Relaxed surfaces of RbGa3Te4 (P2/m)

Miller indices refer to the conventional cell with roughly a = 12.7 Å, b = 4.1 Å, c = 10.3 Å, beta = 95.0°. A slab's termination, or an adsorbate's site, needn't be the most stable one. Unless it was free, the lattice is the bulk crystal's, which may come from another functional.

A (100) slab (6 Ga, 2 Rb and 8 Te atoms), relaxed in r2SCAN+rVV10:
16
Lattice="4.1453 0 0 0 10.3223 0 0 0 26.8463" pbc="T T F"
Te 0 2.517 7.912
Ga 2.073 1.592 9.229
Rb 2.073 5.356 9.261
Te 2.073 9.275 9.315
Ga 0 9.132 11.071
Te 2.073 2.437 11.743
Te 0 6.659 11.827
Ga 0 0.842 12.434
Ga 0 6.705 14.413
Te 0 0.888 15.019
Te 2.073 5.11 15.104
Ga 0 8.737 15.776
Te 2.073 8.594 17.531
Rb 2.073 2.191 17.585
Ga 2.073 5.954 17.617
Te 0 5.03 18.934

A (001) slab (12 Ga, 4 Rb and 16 Te atoms), relaxed in r2SCAN+rVV10 with the first 12 atoms held:
32
Lattice="4.1453 0 0 0 12.6603 0 0 0 34.1493" pbc="T T F"
Ga 0 2.371 14.018
Ga 2.073 5.6 14.352
Te 0 12.48 14.398
Te 0 6.994 15.176
Te 2.073 3.244 15.536
Rb 2.073 10.045 15.939
Rb 2.073 6.01 18.21
Te 2.073 0.15 18.614
Te 0 9.061 18.973
Te 0 3.574 19.752
Ga 2.073 10.455 19.797
Ga 0 1.023 20.131
Rb 2.073 5.076 8.202
Te 2.073 11.738 8.343
Te 0 8.002 8.548
Ga 2.073 9.336 9.423
Te 0 2.491 9.476
Ga 0 12.573 9.857
Ga 0 3.522 11.85
Te 2.073 5.29 11.78
Te 2.073 9.665 12.044
Ga 0 11.432 12.021
Ga 0 4.623 22.128
Te 2.073 6.39 22.105
Ga 0 12.533 22.299
Te 2.073 10.764 22.369
Ga 0 3.482 24.293
Te 0 0.904 24.673
Ga 2.073 6.718 24.726
Te 0 8.053 25.602
Te 2.073 4.317 25.807
Rb 2.073 10.979 25.947

A (11-3) slab (30 Ga, 10 Rb and 40 Te atoms), relaxed in r2SCAN+rVV10 with the first 32 atoms held:
80
Lattice="13.3217 0 0 4.945 15.3867 0 0 0 30.0126" pbc="T T F"
Ga 16.226 12.358 12.8
Te 9.738 12.13 12.97
Ga 2.683 0.388 13.204
Te 4.157 2.665 13.205
Rb 8.076 6.743 13.265
Te 11.62 8.012 13.377
Te 13.58 1.232 13.45
Ga 6.396 1.329 13.599
Ga 13.59 9.707 13.787
Te 6.406 9.804 13.935
Te 8.366 3.024 14.009
Rb 11.91 4.293 14.12
Te 15.829 8.371 14.18
Ga 3.981 10.648 14.182
Te 15.193 14.292 14.416
Ga 8.705 14.065 14.585
Ga 17.516 15.294 15.427
Te 11.028 15.066 15.597
Ga 3.973 3.323 15.831
Te 5.447 5.601 15.832
Rb 9.366 9.679 15.892
Te 12.91 10.948 16.004
Te 1.548 4.168 16.077
Ga 7.686 4.265 16.226
Ga 14.88 12.642 16.414
Te 9.656 5.959 16.636
Te 7.696 12.739 16.562
Rb 13.2 7.229 16.747
Te 3.797 11.307 16.807
Ga 5.271 13.584 16.809
Te 11.538 1.842 17.043
Ga 5.05 1.614 17.212
Te 16.1 9.789 8.065
Te 6.355 12.098 8.052
Rb 14.036 12.578 8.433
Te 10.506 12.683 8.652
Ga 8.539 11.135 8.947
Te 12.377 8.401 9.213
Ga 4.544 10.756 9.608
Ga 14.671 9.07 10.176
Rb 6.792 3.765 10.501
Te 8.429 9.168 10.535
Ga 6.489 13.076 10.61
Te 17.194 13.339 10.573
Te 7.892 15.286 10.59
Te 10.166 4.983 10.87
Ga 10.105 13.853 10.973
Ga 12.166 6.597 11.076
Te 4.923 6.734 11.121
Ga 5.729 9.148 11.116
Rb 10.684 1.431 11.338
Te 7.154 0.071 11.401
Te 14.369 5.234 11.626
Ga 2.418 7.421 11.628
Te 13.995 11.337 11.758
Ga 7.457 11.323 12.051
Ga 13.819 2.649 17.962
Te 7.281 2.635 18.254
Ga 5.537 6.551 18.385
Te 6.907 8.738 18.387
Te 14.122 13.9 18.612
Rb 10.592 12.541 18.675
Ga 2.225 4.823 18.896
Te 3.031 7.237 18.892
Ga 9.11 7.375 18.936
Ga 11.171 0.119 19.04
Te 11.11 8.989 19.143
Te 4.082 0.633 19.439
Ga 1.465 0.896 19.402
Te 5.008 14.073 19.423
Te 12.847 4.804 19.478
Rb 14.484 10.207 19.512
Ga 6.605 4.902 19.837
Ga 3.41 3.216 20.404
Te 8.899 5.571 20.799
Ga 12.736 2.836 21.065
Te 10.77 1.288 21.361
Rb 7.24 1.394 21.579
Te 5.176 4.183 21.947
Te 1.599 1.874 21.961

A (110) slab (18 Ga, 6 Rb and 24 Te atoms), relaxed in r2SCAN+rVV10 with the first 16 atoms held:
48
Lattice="10.3223 0 0 -1.3877 13.2492 0 0 0 27.1993" pbc="T T F"
Te 2.467 5.457 11.887
Te 5.134 12.924 12.165
Rb 3.56 2.008 12.933
Ga 7.44 2.023 12.938
Te 10.049 1.981 12.924
Ga 9.099 8.404 12.858
Te 6.64 9.162 13.108
Ga 0.809 9.701 13.285
Ga 6.738 11.61 13.914
Te 0.907 12.149 14.092
Ga 1.495 6.039 14.261
Rb 5.375 6.053 14.266
Te 9.207 6.08 14.275
Ga 8.77 12.906 14.341
Te 2.413 8.386 15.034
Te 6.468 2.604 15.312
Te 2.613 6.943 7.933
Te 6.425 1.069 8.109
Rb 3.474 3.512 8.505
Te 6.938 10.763 8.862
Te -0.271 3.631 9.112
Ga 7.644 2.93 9.301
Te 2.188 0.43 9.787
Rb 5.511 7.521 9.909
Ga 6.634 13.144 9.899
Ga 1.67 7.356 10.196
Ga 10.068 1.254 10.32
Te 9.29 7.554 10.319
Ga 8.912 10.174 10.291
Ga 0.506 11.527 11.072
Te 2.5 9.774 11.225
Te 6.399 3.905 11.363
Te 2.536 4.157 15.836
Te 5.047 11.537 15.974
Ga 7.04 9.784 16.128
Te 9.967 0.507 16.88
Ga 9.189 6.807 16.879
Ga 8.957 11.136 16.908
Ga 7.265 0.705 17.004
Rb 3.424 0.54 17.29
Ga 0.913 8.167 17.3
Te 6.747 7.631 17.412
Ga 1.291 5.131 17.898
Te 9.206 4.43 18.087
Te 0.609 10.548 18.337
Rb 5.46 4.55 18.695
Te 2.509 6.993 19.09
Te 6.322 1.118 19.266

A (211) slab (24 Ga, 8 Rb and 32 Te atoms), relaxed in r2SCAN+rVV10 with the first 22 atoms held:
64
Lattice="11.1235 0 0 1.8019 15.0257 0 0 0 29.1404" pbc="T T F"
Te 6.227 2.049 12.396
Ga 4.844 11.755 12.732
Ga 4.708 7.907 12.823
Ga 8.785 5.329 13.096
Ga 8.649 1.481 13.187
Te 7.265 11.186 13.522
Ga 6.593 8.636 14.203
Te 2.447 7.77 14.316
Rb 1.125 0.704 14.406
Te 10.58 14.173 14.393
Te 8.875 7.467 14.535
Te 3.072 3.666 14.606
Rb 10.822 10.43 14.734
Te 3.169 11.986 14.747
Te 9.501 3.364 14.824
Ga 5.354 2.497 14.937
Te 6.484 14.973 15.618
Ga 3.163 5.805 16.045
Ga 3.299 9.653 15.953
Ga 7.24 3.227 16.317
Ga 8.906 14.405 16.409
Te 5.721 9.084 16.744
Te 10.509 6.732 7.701
Te 6.406 8.389 7.744
Te 0.595 4.251 7.936
Rb 2.813 7.537 8.491
Te 7.655 4.163 9.163
Ga 7.337 6.847 9.635
Ga 6.291 10.181 9.619
Ga 6.253 12.68 9.611
Ga 10.127 3.719 9.956
Ga 9.686 7.348 10.23
Te 8.67 13.382 10.253
Rb 12.26 12.762 10.858
Rb 2.768 2.907 10.959
Te 10.569 9.647 11.021
Ga 8.262 10.878 10.989
Te 10.337 1.39 11.139
Te 4.97 5.997 11.063
Te 4.01 9.838 11.112
Te 4.595 13.959 11.346
Ga 6.99 4.447 11.728
Te 11.001 5.535 11.67
Ga 4.958 6.686 17.412
Te 0.946 5.598 17.47
Te 9.154 12.2 17.795
Te 7.937 1.296 18.029
Te 1.611 9.744 18.001
Te 1.379 1.486 18.119
Te 6.977 5.136 18.077
Ga 3.685 0.256 18.151
Rb 9.179 8.226 18.181
Rb 12.612 13.397 18.283
Ga 2.261 3.785 18.911
Te 5.079 12.777 18.888
Ga 1.82 7.414 19.184
Ga 5.657 0.952 19.522
Ga 4.611 4.286 19.505
Ga 7.496 13.479 19.529
Te 4.293 6.97 19.977
Rb 9.135 3.596 20.65
Te 11.353 6.883 21.204
Te 5.541 2.744 21.396
Te 1.438 4.401 21.44

A (211) slab (36 Ga, 12 Rb and 48 Te atoms), relaxed in r2SCAN+rVV10 with the first 22 atoms held:
96
Lattice="11.1235 0 0 1.8019 15.0257 0 0 0 35.5837" pbc="T T F"
Te 6.484 14.973 15.618
Ga 3.163 5.805 16.045
Ga 3.299 9.653 15.953
Ga 7.24 3.227 16.317
Ga 8.906 14.405 16.409
Te 5.721 9.084 16.744
Ga 5.049 6.534 17.425
Te 0.902 5.668 17.538
Te 9.035 12.071 17.615
Rb 12.506 13.627 17.628
Te 1.527 1.564 17.827
Te 7.33 5.365 17.756
Te 7.956 1.262 18.046
Rb 9.277 8.328 17.956
Te 1.624 9.884 17.969
Ga 3.809 0.395 18.159
Te 4.939 12.871 18.84
Ga 1.754 7.551 19.175
Ga 1.618 3.703 19.266
Ga 5.695 1.125 19.539
Ga 7.361 12.303 19.63
Te 4.176 6.982 19.966
Te 10.475 6.729 7.76
Te 6.353 8.379 7.847
Te 0.531 4.231 7.969
Rb 2.745 7.532 8.679
Te 7.594 4.151 9.282
Ga 6.277 12.703 9.608
Ga 6.268 10.2 9.684
Ga 7.271 6.838 9.759
Ga 10.086 3.724 10.005
Ga 9.631 7.324 10.287
Te 8.675 13.423 10.309
Rb 12.301 12.782 10.538
Rb 2.805 2.934 10.829
Te 10.543 9.683 10.875
Ga 8.242 10.922 11.045
Te 10.346 1.372 11.133
Te 4.997 6.034 11.203
Te 4.003 9.929 11.193
Te 4.604 14.031 11.331
Te 10.944 5.515 11.742
Ga 6.957 4.373 11.876
Te 6.197 1.915 12.475
Ga 4.835 11.892 12.792
Ga 4.727 8.009 12.917
Ga 8.701 1.468 13.189
Ga 8.758 5.286 13.26
Te 7.278 11.262 13.601
Ga 6.62 8.745 14.242
Rb 1.221 0.728 14.305
Te 2.45 7.754 14.312
Te 3.182 3.802 14.374
Rb 10.9 10.502 14.43
Te 10.618 14.177 14.401
Te 8.908 7.57 14.45
Te 3.163 12.002 14.789
Te 9.52 3.316 14.911
Ga 5.341 2.486 14.968
Ga 3.517 4.443 20.615
Te 10.462 3.613 20.673
Te 7.497 9.953 20.795
Te 1.752 14.385 21.134
Te 5.676 3.128 21.21
Te 11.165 7.778 21.183
Rb 10.884 11.453 21.154
Rb 7.637 6.202 21.279
Ga 4.04 13.21 21.342
Te 8.209 14.201 21.272
Te 3.381 10.693 21.983
Ga 11.223 1.644 22.324
Ga 11.28 5.461 22.394
Ga 5.932 13.946 22.667
Ga 5.825 10.063 22.792
Te 2.66 5.014 23.109
Ga 1.901 2.556 23.708
Te 9.037 1.415 23.842
Te 6.056 7.924 24.252
Te 3.86 0.895 24.38
Te 6.656 12.026 24.391
Te 9.635 5.558 24.451
Ga 2.418 11.033 24.539
Te 11.24 12.272 24.708
Rb 6.052 3.995 24.755
Rb 9.482 9.173 25.046
Te 1.984 8.532 25.275
Ga 12.152 14.631 25.296
Ga 9.895 3.205 25.578
Ga 1.587 0.091 25.825
Ga 4.392 11.755 25.9
Ga 4.383 9.252 25.976
Te 1.264 2.779 26.301
Rb 7.915 14.423 26.904
Te 8.327 2.698 27.614
Te 4.307 13.576 27.737
Te 9.507 0.2 27.824

A (212) slab (24 Ga, 8 Rb and 32 Te atoms), relaxed in r2SCAN+rVV10 with the first 32 atoms held:
64
Lattice="13.2395 0 0 4.1097 14.5646 0 0 0 30.9372" pbc="T T F"
Ga 1.903 2.702 12.968
Ga 14.064 10.133 13.22
Te 6.159 7.064 13.313
Ga 13.301 6.363 13.39
Te 8.889 13.422 13.402
Te 0.689 0.33 13.535
Te 6.035 2.943 13.874
Rb 8.443 9.716 13.905
Rb 12.454 14.451 14.239
Te 10.752 6.66 14.271
Te 2.859 9.273 14.61
Te 12.009 10.746 14.742
Te 10.629 2.539 14.832
Ga 3.487 3.24 14.755
Ga 6.833 14.034 14.925
Ga 14.885 6.901 15.176
Ga 12.546 1.075 15.761
Ga 11.468 8.506 16.012
Te 3.563 5.437 16.105
Ga 10.705 4.735 16.182
Te 6.293 11.795 16.195
Te 15.442 13.268 16.327
Te 3.44 1.315 16.666
Rb 5.848 8.089 16.698
Rb 9.858 12.824 17.032
Te 8.157 5.033 17.064
Te 13.503 7.646 17.402
Ga 0.891 1.613 17.547
Te 9.413 9.118 17.535
Te 8.033 0.912 17.624
Ga 4.237 12.407 17.717
Ga 12.289 5.274 17.969
Te 6.018 3.511 7.863
Te 3.282 6.182 9.011
Ga 7.542 2.951 9.754
Ga 4.761 4.321 10.049
Te 7.41 0.512 10.671
Te 3.303 2.059 10.746
Rb 11.407 11.472 10.723
Te 8.88 4.537 11.233
Ga 2.167 6.455 11.244
Rb 11.027 1.339 11.34
Te 13.352 8.22 11.486
Te 13.563 4.391 11.729
Ga 6.309 4.811 11.943
Te 14.567 12.318 12.023
Ga 5.305 1.11 12.131
Ga 3.646 7.225 13.084
Ga 10.546 0.751 17.853
Ga 8.887 6.865 18.806
Te 3.734 10.222 18.915
Ga 7.883 3.165 18.994
Te 13.869 3.585 19.208
Te 4.949 14.32 19.451
Rb 3.165 6.637 19.597
Ga 12.025 1.521 19.693
Te 5.312 3.439 19.704
Te 10.889 5.917 20.192
Rb 6.895 11.068 20.215
Te 6.782 7.464 20.266
Ga 9.431 3.655 20.888
Ga 6.65 5.025 21.183
Te 10.91 1.794 21.926
Te 8.174 4.465 23.075

A (212) slab (36 Ga, 12 Rb and 48 Te atoms), relaxed in r2SCAN+rVV10 with the first 32 atoms held:
96
Lattice="13.2395 0 0 4.1097 14.5646 0 0 0 36.5221" pbc="T T F"
Ga 12.546 1.075 15.761
Ga 11.468 8.506 16.012
Te 3.563 5.437 16.105
Ga 10.705 4.735 16.182
Te 6.293 11.795 16.195
Te 15.442 13.268 16.327
Te 3.44 1.315 16.666
Rb 5.848 8.089 16.698
Rb 9.858 12.824 17.032
Te 8.157 5.033 17.064
Te 13.503 7.646 17.402
Ga 0.891 1.613 17.547
Te 9.413 9.118 17.535
Te 8.033 0.912 17.624
Ga 4.237 12.407 17.717
Ga 12.289 5.274 17.969
Ga 14.06 14.012 18.553
Ga 8.873 6.879 18.805
Te 14.207 3.809 18.898
Ga 8.109 3.108 18.975
Te 3.697 10.168 18.987
Te 12.847 11.64 19.12
Rb 3.252 6.462 19.49
Te 4.954 14.253 19.458
Rb 7.263 11.197 19.824
Te 5.561 3.406 19.856
Te 10.907 6.018 20.195
Te 6.817 7.491 20.327
Ga 15.644 14.551 20.34
Te 9.547 13.849 20.417
Ga 14.881 10.78 20.51
Ga 9.694 3.647 20.761
Te 6.105 3.446 7.877
Te 3.45 6.181 9.259
Ga 7.631 2.908 9.77
Ga 4.907 4.236 10.104
Te 7.482 0.472 10.735
Rb 11.704 11.389 10.664
Te 3.419 2 10.773
Rb 11.162 1.374 11.233
Te 9.041 4.464 11.212
Ga 2.342 6.316 11.528
Te 13.564 8.16 11.572
Te 13.644 4.375 11.863
Ga 6.49 4.678 11.99
Te 14.842 12.334 11.998
Ga 5.406 1.096 12.209
Ga 2.057 2.654 12.976
Te 6.371 7.043 13.107
Ga 14.314 10.182 13.171
Te 8.937 13.392 13.42
Te 0.728 0.366 13.543
Ga 13.119 6.371 13.499
Ga 3.827 6.853 13.47
Rb 8.501 9.792 13.794
Te 6.163 2.875 14.022
Rb 12.634 14.355 14.203
Te 10.623 6.645 14.305
Te 12.085 10.636 14.641
Te 10.807 2.633 14.651
Te 2.919 9.089 14.734
Ga 3.613 3.18 14.765
Ga 6.876 14.019 14.91
Ga 14.731 6.864 15.253
Ga 11.619 12.422 21.269
Ga 6.234 5.267 21.612
Ga 5.387 1.541 21.757
Te 10.191 10.197 21.788
Te 11.433 2.089 21.871
Te 14.264 8.65 21.881
Te 15.727 12.641 22.217
Rb 13.715 4.931 22.319
Te 2.837 1.846 22.5
Rb 4.609 9.494 22.728
Te 8.272 4.356 22.979
Ga 13.23 12.915 23.023
Te 4.173 5.894 23.102
Ga 9.283 12.433 23.052
Ga 12.035 9.104 23.351
Te 6.739 12.243 23.415
Ga 6.944 2.068 23.546
Ga 3.594 3.626 24.313
Ga 2.51 0.043 24.532
Te 11.508 6.952 24.524
Te 8.596 0.346 24.659
Te 12.786 11.126 24.95
Ga 10.768 12.97 24.994
Te 13.199 0.258 25.31
Rb 11.078 3.347 25.289
Te 5.581 2.721 25.749
Te 1.518 4.249 25.787
Rb 14.646 7.897 25.858
Ga 4.093 0.485 26.418
Ga 1.369 1.813 26.752
Te 9.66 13.105 27.263
Te 2.895 1.276 28.645

A (011) slab (18 Ga, 6 Rb and 24 Te atoms), relaxed in r2SCAN+rVV10 with the first 18 atoms held:
48
Lattice="11.1235 0 0 -1.2878 12.5946 0 0 0 27.5668" pbc="T T F"
Te 6.227 8.065 11.793
Te 7.008 3.74 11.93
Te 2.912 5.054 12.573
Ga 8.649 7.981 12.763
Te 3.072 10.585 12.865
Ga 4.45 0.564 13.007
Te 9.501 10.437 13.207
Rb 10.565 3.709 13.358
Ga 5.354 9.75 13.747
Ga 6.336 1.896 13.819
Rb 1.125 7.938 14.209
Te 2.19 1.21 14.36
Ga 7.24 11.083 14.56
Te 8.618 1.062 14.702
Ga 3.042 3.665 14.803
Te 8.778 6.593 14.994
Te 4.682 7.907 15.637
Te 5.463 3.582 15.773
Te 7.801 7.953 7.979
Te 4.293 5.115 8.616
Te 4.963 10.785 8.599
Rb 0.977 3.871 9.039
Ga 9.892 8.453 9.256
Te 0.116 10.602 9.365
Ga 7.059 9.732 9.784
Rb 2.878 8.118 10.062
Ga 4.619 12.486 10.403
Te 10.194 1.148 10.577
Te 3.704 1.32 10.552
Ga 8.955 11.105 10.642
Ga 4.535 3.921 10.787
Ga 7.749 1.34 11.167
Te -0.69 6.774 11.183
Te 1.257 4.873 16.384
Ga 3.941 10.307 16.4
Ga 7.156 7.726 16.78
Ga 2.736 0.542 16.925
Te 7.986 10.327 17.015
Te 1.496 10.499 16.99
Ga 5.784 11.755 17.164
Rb 8.813 3.529 17.504
Ga 4.632 1.915 17.783
Te 0.45 1.044 18.202
Ga 1.798 3.194 18.311
Rb -0.41 7.776 18.528
Te 6.727 0.862 18.968
Te 7.397 6.532 18.95
Te 3.889 3.694 19.588

A (012) slab (24 Ga, 8 Rb and 32 Te atoms), relaxed in r2SCAN+rVV10 with the first 22 atoms held:
64
Lattice="12.6603 0 0 1.1315 13.1911 0 0 0 29.0258" pbc="T T F"
Te 0.981 1.326 12.256
Ga 8.192 7.247 12.802
Ga 10.287 10.496 12.84
Ga 3.337 0.405 13
Ga 2.374 10.347 12.961
Te 10.548 6.326 13.546
Rb 3.747 6.012 13.799
Te 4.731 2.349 14.094
Ga 11.42 8.809 14.204
Te 1.311 8.514 14.442
Te 8.521 11.866 14.399
Te 10.217 1.744 14.583
Te 4.139 11.583 14.627
Ga 12.769 1.449 14.822
Te 6.798 7.908 14.932
Rb 7.782 4.246 15.227
Te 0.981 3.932 15.48
Ga 8.192 9.852 16.026
Ga 10.287 13.102 16.065
Ga 3.337 3.011 16.224
Ga 2.374 12.952 16.185
Te 10.548 8.931 16.77
Te 11.341 9.124 7.867
Te 8.221 6.424 8.035
Rb 8.94 12.14 8.327
Te 6.6 2.435 8.745
Rb 4.61 5.429 8.908
Te 1.922 11.764 8.986
Ga 10.017 7.551 9.526
Ga 8.156 4.305 9.557
Ga 12.743 9.929 9.818
Ga 4.02 11.122 10.322
Te 10.457 3.455 10.467
Te 5.675 12.977 10.705
Te 1.216 5.724 10.91
Ga 11.209 5.892 10.915
Te 11.452 12.058 11.112
Ga 1.343 8.229 11.173
Te 8.574 9.284 11.167
Te 4.04 8.79 11.378
Ga 1.351 12.145 11.641
Te 6.803 5.291 11.831
Rb 7.647 1.604 12.006
Rb 3.881 8.654 17.02
Te 4.726 4.966 17.195
Ga 11.31 11.304 17.384
Te 7.489 1.468 17.647
Te 2.955 0.974 17.859
Ga 10.186 2.028 17.853
Te 1.208 11.391 17.914
Ga 12.98 4.365 18.11
Te 10.313 4.533 18.115
Te 6.985 10.472 18.321
Te 1.072 6.802 18.559
Ga 8.64 12.326 18.704
Ga 11.446 0.328 19.208
Ga 1.512 2.706 19.5
Ga 3.373 5.952 19.469
Te 10.738 11.684 20.04
Rb 6.919 4.828 20.117
Te 4.929 7.823 20.281
Rb 3.721 11.309 20.699
Te 3.307 3.834 20.991
Te 0.188 1.134 21.158

A (101) slab (12 Ga, 4 Rb and 16 Te atoms), relaxed in r2SCAN+rVV10:
32
Lattice="4.1453 0 0 0 17.1896 0 0 0 28.9583" pbc="T T F"
Te 0 13.546 7.818
Te 2.073 17.153 7.985
Rb 2.073 6.379 8.796
Te 2.073 10.155 9.138
Ga 0 15.769 9.096
Te 0 3.445 9.68
Ga 0 11.864 9.73
Ga 2.073 1.786 9.827
Ga 2.073 9.007 11.499
Ga 0 16.222 11.507
Te 0 7.373 11.702
Te 2.073 0.656 12.207
Ga 0 12.189 12.161
Rb 2.073 4.382 12.818
Te 2.073 10.85 13.33
Te 0 14.46 13.401
Te 0 3.51 15.557
Te 2.073 7.119 15.628
Rb 2.073 13.587 16.14
Te 2.073 0.124 16.751
Ga 0 5.781 16.798
Te 0 10.596 17.256
Ga 0 1.748 17.451
Ga 2.073 8.963 17.459
Ga 2.073 16.183 19.131
Ga 0 6.106 19.229
Te 0 14.524 19.278
Te 2.073 7.814 19.82
Ga 0 2.201 19.862
Rb 2.073 11.59 20.162
Te 2.073 0.816 20.974
Te 0 4.423 21.14

A (11-1) slab (18 Ga, 6 Rb and 24 Te atoms), relaxed in r2SCAN+rVV10 with the first 20 atoms held:
48
Lattice="11.1235 0 0 -2.8326 13.0171 0 0 0 26.8298" pbc="T T F"
Ga 7.54 1.746 11.324
Te 0.744 8.093 11.442
Ga 9.426 3.259 11.707
Te 7.772 9.539 11.669
Te 4.617 12.262 11.948
Ga 6.131 5.24 12.125
Te -0.078 12.222 12.319
Te 5.279 2.763 12.426
Ga -0.93 9.745 12.62
Te 0.584 2.723 12.797
Ga 6.899 11.726 13.038
Te 8.553 5.446 13.076
Te 4.457 6.892 13.303
Ga 0.494 0.222 13.421
Rb 2.67 10.13 14.014
Rb 0.986 5.839 14.45
Ga 5.995 2.73 15.043
Te -0.801 9.077 15.161
Ga 7.881 4.243 15.426
Te 6.227 10.523 15.388
Te 9.176 8.609 7.887
Te 1.728 11.125 8.524
Te 6.736 12.355 8.477
Ga -0.239 1.463 8.794
Te 2.272 1.547 8.766
Te 6.489 1.617 8.81
Ga 7.434 3.897 8.933
Te 10.065 3.994 9.094
Ga 0.185 9.179 9.114
Ga 8.647 10.755 9.336
Te 6.18 6.009 9.602
Ga -0.443 12.116 9.683
Rb 4.545 9.319 9.899
Rb 2.698 4.727 10.495
Ga 8.303 0.001 15.315
Ga 10.209 1.563 15.61
Ga 4.522 6.21 15.794
Te 1.288 0.19 15.966
Te 5.899 0.3 15.992
Te 3.792 3.717 16.162
Ga 8.699 10.691 16.521
Te 10.035 3.75 16.827
Te 6.95 6.364 16.753
Te 2.866 7.58 17.225
Rb 1.304 10.891 18.086
Rb -0.894 7.028 18.338
Ga 4.625 5.39 18.604
Te -2.144 10.301 18.97

A (111) slab (18 Ga, 6 Rb and 24 Te atoms), relaxed in r2SCAN+rVV10 with the first 20 atoms held:
48
Lattice="11.1235 0 0 0.2571 13.3192 0 0 0 29.32" pbc="T T F"
Te 8.875 10.744 12.349
Ga 8.649 4.609 12.489
Ga 3.299 13.207 13.197
Te 3.072 7.072 13.337
Te 9.501 6.832 13.622
Rb 1.125 4.15 13.86
Ga 5.354 6.019 13.942
Te 5.721 12.847 14.101
Te 8.778 2.636 14.224
Ga 3.163 9.496 14.216
Te 1.367 0.6 15.096
Ga 7.24 7.06 15.104
Te 4.682 3.709 15.219
Ga 5.049 10.537 15.378
Rb 9.277 12.406 15.46
Te 0.902 9.724 15.698
Te 7.33 9.483 15.983
Ga 7.104 3.349 16.123
Ga 1.754 11.947 16.831
Te 1.527 5.812 16.971
Te 7.778 6.173 7.872
Ga 9.853 6.113 9.27
Te 4.849 8.431 9.328
Rb 2.806 5.259 10.042
Te 11.226 8.123 10.019
Ga 7.041 7.256 10.167
Te 10.366 3.953 10.592
Rb 10.615 0.418 11.354
Ga 8.954 8.273 11.408
Te 2.836 1.787 11.533
Te 6.224 5.058 11.589
Ga 4.526 9.471 11.582
Te 2.378 10.916 12.096
Ga 6.373 10.737 12.655
Ga 4.03 5.819 16.665
Te 8.024 5.64 17.224
Ga 5.877 7.085 17.738
Te 4.179 11.498 17.731
Te 7.31 1.449 17.787
Ga 1.449 8.282 17.912
Rb 10.654 2.819 17.966
Te 11.16 12.603 18.728
Ga 3.361 9.299 19.153
Te 10.3 8.433 19.301
Rb 7.596 11.297 19.278
Te 5.554 8.124 19.992
Ga 0.55 10.443 20.05
Te 2.624 10.382 21.448

A (111) slab (30 Ga, 10 Rb and 40 Te atoms), relaxed in r2SCAN+rVV10 with the first 20 atoms held:
80
Lattice="11.1235 0 0 0.2571 13.3192 0 0 0 36.5888" pbc="T T F"
Te 7.33 9.483 15.983
Ga 7.104 3.349 16.123
Ga 1.754 11.947 16.831
Te 1.527 5.812 16.971
Te 7.956 5.572 17.256
Rb 10.704 2.889 17.495
Ga 3.809 4.758 17.576
Te 4.176 11.587 17.736
Te 7.233 1.376 17.858
Ga 1.618 8.235 17.85
Ga 5.695 5.8 18.739
Te 11.203 12.659 18.73
Te 3.137 2.448 18.853
Ga 3.504 9.277 19.013
Rb 7.732 11.145 19.094
Te 10.481 8.463 19.332
Te 5.786 8.223 19.617
Ga 5.559 2.088 19.758
Ga 0.209 10.686 20.466
Te 11.106 4.552 20.606
Te 7.949 5.988 7.868
Ga 9.987 5.995 9.315
Te 5.201 8.53 9.431
Rb 3.057 5.344 9.911
Te 0.313 7.972 10.002
Ga 7.244 7.112 10.159
Te 10.485 3.841 10.699
Rb 10.928 0.156 10.949
Te 3.012 1.78 11.373
Ga 9.158 8.155 11.377
Te 6.378 4.937 11.622
Ga 4.818 9.21 11.859
Te 8.966 10.689 11.981
Te 2.643 10.828 12.098
Ga 8.801 4.579 12.562
Ga 3.471 13.223 13.016
Te 3.372 7.219 13.144
Ga 6.683 10.333 13.118
Te 9.659 6.813 13.706
Rb 1.325 4.021 13.755
Ga 5.527 5.947 13.945
Te 5.817 12.673 14.172
Te 8.819 2.612 14.282
Ga 3.002 9.53 14.384
Te 1.464 0.463 14.989
Ga 7.383 7.011 15.094
Te 4.688 3.723 15.224
Rb 9.4 12.422 15.216
Ga 4.931 10.511 15.496
Te 0.78 9.686 15.778
Te 6.533 4.349 20.811
Ga 2.382 3.524 21.093
Rb 9.036 1.613 21.372
Te 2.625 10.312 21.365
Ga 11.054 7.024 21.494
Te 5.592 0.253 21.599
Ga 4.311 4.505 22.205
Te 9.618 11.423 22.307
Te 1.496 1.362 22.416
Ga 1.786 8.088 22.644
Rb 5.988 10.014 22.834
Te 8.777 7.222 22.883
Te 3.941 6.816 23.445
Ga 0.63 3.702 23.471
Ga 3.842 0.812 23.573
Ga 9.636 9.456 24.027
Te 4.67 3.207 24.491
Te 9.47 3.346 24.608
Ga 2.495 4.825 24.73
Te 0.935 9.097 24.967
Ga 9.278 5.88 25.212
Te 4.301 12.255 25.216
Rb 7.252 0.559 25.64
Te 7.952 10.194 25.89
Ga 11.192 6.923 26.429
Te 7 6.063 26.587
Rb 4.255 8.691 26.677
Te 2.112 5.505 27.157
Ga 8.449 8.039 27.274
Te 10.488 8.047 28.721
